Relaxed structures: I4/mmm In(101) on Fm-3m Ag(100)

7 cells of In(101) on 8 of Ag(100), with [10-1] along [011]; the film is strained by +0.2% and −0.2% in the plane and +0.2% along its normal. The learned potential PET-MAD placed the film on the substrate, for up to three pairs of terminations. DFT then relaxed up to 6 Å on each side of the interface, with the rest of the substrate held and the rest of the film rigid, and the same atoms of each slab alone.

The interface (Ag48In35), relaxed in r2SCAN+rVV10:
83
Lattice="-5.7737 0 0 -2.8869 -11.5475 0 0 0 38.4" pbc="T T F"
Ag -7.22 -10.102 7.623
Ag -4.333 -10.102 7.623
Ag -7.22 -7.216 7.623
Ag -4.333 -7.216 7.623
Ag -4.333 -4.329 7.623
Ag -1.446 -4.329 7.623
Ag -4.333 -1.442 7.623
Ag -1.446 -1.442 7.623
Ag -5.776 -8.661 9.63
Ag -2.889 -8.661 9.63
Ag -5.775 -5.774 9.63
Ag -2.889 -5.774 9.63
Ag -5.776 -2.887 9.63
Ag -2.889 -2.887 9.63
Ag -2.889 0 9.63
Ag -0.002 0 9.63
Ag -7.216 -10.102 11.676
Ag -4.33 -10.102 11.676
Ag -7.216 -7.215 11.676
Ag -4.33 -7.215 11.676
Ag -4.33 -4.329 11.676
Ag -1.443 -4.329 11.676
Ag -4.33 -1.442 11.676
Ag -1.443 -1.442 11.676
Ag -5.777 -11.54 13.718
Ag -2.889 -11.538 13.718
Ag -5.777 -8.655 13.723
Ag -2.889 -8.653 13.724
Ag -5.777 -5.774 13.721
Ag -2.889 -5.773 13.722
Ag -5.777 -2.884 13.717
Ag -2.889 -2.885 13.717
Ag -7.223 -10.097 15.771
Ag -4.338 -10.089 15.776
Ag -7.222 -7.209 15.78
Ag -4.339 -7.212 15.785
Ag -4.339 -4.333 15.767
Ag -1.45 -4.321 15.767
Ag -4.338 -1.442 15.757
Ag -1.451 -1.428 15.76
Ag -2.896 -11.539 17.807
Ag -5.789 -8.657 17.836
Ag -2.894 -8.653 17.832
Ag -5.789 -5.751 17.829
Ag -2.897 -5.758 17.826
Ag -5.786 -2.865 17.8
Ag -2.901 -2.878 17.8
Ag -2.903 -0.004 17.809
In -7.222 -10.358 20.081
In -7.217 -7.155 20.059
In -1.448 -3.941 20.101
In -4.342 -2.086 20.183
In -1.453 -0.634 20.229
In -4.338 -8.817 20.326
In -4.34 -5.448 20.305
In -1.724 -5.676 22.947
In -7.488 -8.952 22.956
In -1.74 -2.393 22.981
In -4.617 -0.68 23.007
In -4.62 -10.627 23.051
In -4.616 -7.292 23.087
In -4.626 -3.97 23.063
In -2.963 -10.686 25.84
In -5.85 -9.037 25.84
In -2.963 -7.387 25.84
In -5.85 -5.737 25.84
In -2.963 -4.088 25.84
In -5.85 -2.438 25.84
In -2.963 -0.789 25.84
In -6.835 -10.693 28.475
In -3.948 -9.044 28.475
In -6.835 -7.394 28.475
In -3.948 -5.745 28.475
In -1.061 -4.095 28.475
In -3.948 -2.445 28.475
In -1.062 -0.796 28.475
In -4.931 -10.685 31.182
In -7.818 -9.035 31.182
In -4.931 -7.385 31.182
In -2.044 -5.736 31.182
In -4.931 -4.086 31.182
In -2.044 -2.436 31.182
In -4.931 -0.787 31.182

The strained slab of I4/mmm In(101) alone (In35), relaxed in r2SCAN+rVV10:
35
Lattice="-5.7737 0 0 -2.8869 -11.5475 0 0 0 24" pbc="T T F"
In -6.778 -10.439 6.627
In -3.89 -8.786 6.632
In -6.774 -7.14 6.627
In -3.888 -5.488 6.626
In -1.003 -3.839 6.624
In -3.89 -2.189 6.62
In -1.004 -0.538 6.627
In -4.846 -3.855 9.349
In -1.959 -2.213 9.35
In -4.844 -10.458 9.352
In -7.73 -8.81 9.352
In -4.845 -7.154 9.354
In -1.959 -5.512 9.351
In -4.844 -0.561 9.351
In -2.958 -10.439 11.989
In -5.845 -8.79 11.989
In -2.958 -7.14 11.989
In -5.845 -5.49 11.989
In -2.958 -3.841 11.989
In -5.845 -2.191 11.989
In -2.958 -0.542 11.989
In -6.83 -10.446 14.624
In -3.943 -8.797 14.624
In -6.83 -7.147 14.624
In -3.943 -5.498 14.624
In -1.056 -3.848 14.624
In -3.943 -2.198 14.624
In -1.056 -0.549 14.624
In -4.925 -10.438 17.331
In -7.812 -8.788 17.331
In -4.925 -7.138 17.331
In -2.038 -5.489 17.331
In -4.925 -3.839 17.331
In -2.038 -2.189 17.331
In -4.925 -0.54 17.331
